Relaxed structures: Pnma SnS(100) on Amm2 BaTiO3(010)

4 cells of SnS(100) on 3 of BaTiO3(010), with [010] along [100]; the film is strained by +0.2% and −3.7% in the plane and +1.5% along its normal. The learned potential PET-MAD placed the film on the substrate, for up to three pairs of terminations. DFT then relaxed up to 6 Å on each side of the interface, with the rest of the substrate held and the rest of the film rigid, and the same atoms of each slab alone.

The interface (21 Ba, 63 O, 32 S, 32 Sn and 21 Ti atoms), relaxed in r2SCAN+rVV10:
169
Lattice="3.9716 0 0 0 17.0498 0 0 0 56" pbc="T T F"
O 1.984 1.417 7.215
O 1.984 7.101 7.215
O 1.984 12.784 7.215
Ba 0.003 0.006 8.274
Ba 0.003 5.689 8.274
Ba 0.003 11.373 8.274
O 3.967 3.015 8.372
O 3.967 8.698 8.372
O 3.967 14.382 8.372
Ti 1.995 2.628 8.457
Ti 1.995 8.311 8.457
Ti 1.995 13.994 8.457
O 1.982 4.432 9.758
O 1.982 10.115 9.758
O 1.982 15.799 9.758
O 1.986 1.513 9.877
O 1.986 7.196 9.877
O 1.986 12.879 9.877
O 3.968 0.065 11.207
Ti 1.992 5.599 11.203
O 3.968 5.748 11.207
Ti 1.992 11.283 11.203
O 3.968 11.431 11.207
Ti 1.992 16.966 11.203
Ba 0.003 2.854 11.257
Ba 0.003 8.537 11.257
Ba 0.003 14.221 11.257
O 1.986 4.354 12.621
O 1.986 10.038 12.621
O 1.986 15.721 12.621
O 1.986 1.513 12.667
O 1.986 7.196 12.667
O 1.986 12.879 12.667
Ba 0 0.008 14.061
Ti 1.986 2.783 14.061
O 0 2.919 14.061
Ba 0 5.691 14.061
Ti 1.986 8.466 14.061
O 0 8.603 14.061
Ba 0 11.374 14.061
Ti 1.986 14.149 14.061
O 0 14.286 14.061
O 1.986 1.513 15.455
O 1.986 4.354 15.501
O 1.986 7.196 15.455
O 1.986 10.038 15.501
O 1.986 12.879 15.455
O 1.986 15.721 15.501
O 0 0.078 16.895
Ba 0 2.849 16.895
Ti 1.986 5.625 16.895
O 0 5.761 16.895
Ba 0 8.532 16.895
Ti 1.986 11.308 16.895
O 0 11.444 16.895
Ba 0 14.216 16.895
Ti 1.986 16.991 16.895
O 1.986 1.513 18.336
O 1.986 4.354 18.289
O 1.986 7.196 18.336
O 1.986 10.038 18.289
O 1.986 12.879 18.336
O 1.986 15.721 18.289
Ba 0 0.008 19.73
Ti 1.986 2.783 19.73
O 0 2.919 19.73
Ba 0 5.691 19.73
Ti 1.986 8.466 19.73
O 0 8.603 19.73
Ba 0 11.374 19.73
Ti 1.986 14.149 19.73
O 0 14.286 19.73
O 1.991 1.528 21.094
O 1.993 7.201 21.116
O 1.992 12.887 21.102
O 1.993 4.364 21.211
O 1.995 10.028 21.221
O 1.994 15.717 21.198
Ba 3.963 2.877 22.505
Ba 3.957 8.577 22.549
Ba 3.963 14.237 22.522
O 0.035 0.089 22.566
Ti 1.921 5.64 22.588
O 0.038 5.777 22.594
Ti 1.921 11.306 22.627
O 0.041 11.44 22.6
Ti 1.922 16.987 22.589
O 1.999 1.569 23.848
O 1.998 7.237 23.928
O 2.002 12.91 23.89
O 2.001 4.459 24.061
O 2.007 10.139 24.096
O 1.997 15.854 24.057
Ti 1.983 2.698 25.221
O 0.014 3.009 25.336
Ti 1.953 8.384 25.319
Ti 1.991 14.096 25.265
O 0.008 14.389 25.313
O 0.033 8.708 25.405
Ba 3.969 5.699 25.57
Ba 0.002 0.006 25.654
Ba 3.97 11.46 25.667
O 1.995 1.468 26.516
O 2.002 7.129 26.599
O 1.991 12.942 26.576
Sn 1.997 14.882 28.508
Sn 1.998 2.397 28.659
S 0.011 4.987 28.948
Sn 1.997 10.713 28.939
S 0.012 0.642 28.966
Sn 1.996 6.819 28.972
S 0.011 13.285 29.063
S 0.012 9.062 29.339
S 1.998 15.502 31.034
S 1.998 2.655 31.426
S 1.998 11.362 31.386
Sn 0.012 0.212 31.522
Sn 0.012 4.406 31.617
Sn 0.012 13.12 31.708
S 1.998 6.939 31.759
Sn 0.013 8.629 32.005
Sn 2.001 1.185 34.482
Sn 2.001 5.448 34.482
Sn 2.001 9.71 34.482
Sn 2.001 13.973 34.482
S 0.012 2.9 34.841
S 0.012 7.162 34.841
S 0.012 11.425 34.841
S 0.012 15.687 34.841
S 1.996 0.772 37.084
S 1.996 5.034 37.084
S 1.996 9.297 37.084
S 1.996 13.559 37.084
Sn 0.011 3.317 37.441
Sn 0.011 7.58 37.441
Sn 0.011 11.842 37.441
Sn 0.011 16.105 37.441
Sn 1.993 2.357 40.147
Sn 1.993 6.62 40.147
Sn 1.993 10.882 40.147
Sn 1.993 15.145 40.147
S 0.012 0.644 40.512
S 0.012 4.907 40.512
S 0.012 9.169 40.512
S 0.012 13.432 40.512
S 1.997 2.775 42.744
S 1.997 7.037 42.744
S 1.997 11.3 42.744
S 1.997 15.562 42.744
Sn 0.01 0.226 43.11
Sn 0.01 4.489 43.11
Sn 0.01 8.751 43.11
Sn 0.01 13.014 43.11
Sn 1.994 1.092 45.865
Sn 1.994 5.354 45.865
Sn 1.994 9.617 45.865
Sn 1.994 13.879 45.865
S 0.008 2.831 46.212
S 0.008 7.094 46.212
S 0.008 11.356 46.212
S 0.008 15.619 46.212
S 1.996 0.691 48.424
S 1.996 4.953 48.424
S 1.996 9.215 48.424
S 1.996 13.478 48.424
Sn 0.01 3.193 48.785
Sn 0.01 7.456 48.785
Sn 0.01 11.718 48.785
Sn 0.01 15.98 48.785

The strained slab of Pnma SnS(100) alone (32 S and 32 Sn atoms), relaxed in r2SCAN+rVV10:
64
Lattice="3.9716 0 0 0 17.0498 0 0 0 33.6" pbc="T T F"
Sn 2.007 2.463 6.817
Sn 2.007 6.725 6.817
Sn 2.007 10.988 6.817
Sn 2.007 15.25 6.817
S 0.021 0.712 7.195
S 0.021 4.974 7.195
S 0.021 9.237 7.195
S 0.021 13.499 7.195
S 2.009 2.835 9.381
S 2.009 7.097 9.381
S 2.009 11.36 9.381
S 2.009 15.622 9.381
Sn 0.024 0.318 9.762
Sn 0.024 4.58 9.762
Sn 0.024 8.843 9.762
Sn 0.024 13.105 9.762
Sn 2.015 1.189 12.489
Sn 2.015 5.451 12.489
Sn 2.015 9.713 12.489
Sn 2.015 13.976 12.489
S 0.026 2.904 12.847
S 0.026 7.166 12.847
S 0.026 11.428 12.847
S 0.026 15.691 12.847
S 2.01 0.775 15.09
S 2.01 5.038 15.09
S 2.01 9.3 15.09
S 2.01 13.563 15.09
Sn 0.025 3.321 15.447
Sn 0.025 7.583 15.447
Sn 0.025 11.846 15.447
Sn 0.025 16.108 15.447
Sn 2.007 2.361 18.154
Sn 2.007 6.623 18.154
Sn 2.007 10.886 18.154
Sn 2.007 15.148 18.154
S 0.026 0.648 18.518
S 0.026 4.91 18.518
S 0.026 9.173 18.518
S 0.026 13.435 18.518
S 2.011 2.778 20.751
S 2.011 7.041 20.751
S 2.011 11.303 20.751
S 2.011 15.566 20.751
Sn 0.024 0.23 21.116
Sn 0.024 4.492 21.116
Sn 0.024 8.755 21.116
Sn 0.024 13.017 21.116
Sn 2.008 1.095 23.871
Sn 2.008 5.358 23.871
Sn 2.008 9.62 23.871
Sn 2.008 13.883 23.871
S 0.022 2.835 24.219
S 0.022 7.097 24.219
S 0.022 11.36 24.219
S 0.022 15.622 24.219
S 2.01 0.694 26.43
S 2.01 4.956 26.43
S 2.01 9.219 26.43
S 2.01 13.481 26.43
Sn 0.024 3.197 26.792
Sn 0.024 7.459 26.792
Sn 0.024 11.722 26.792
Sn 0.024 15.984 26.792
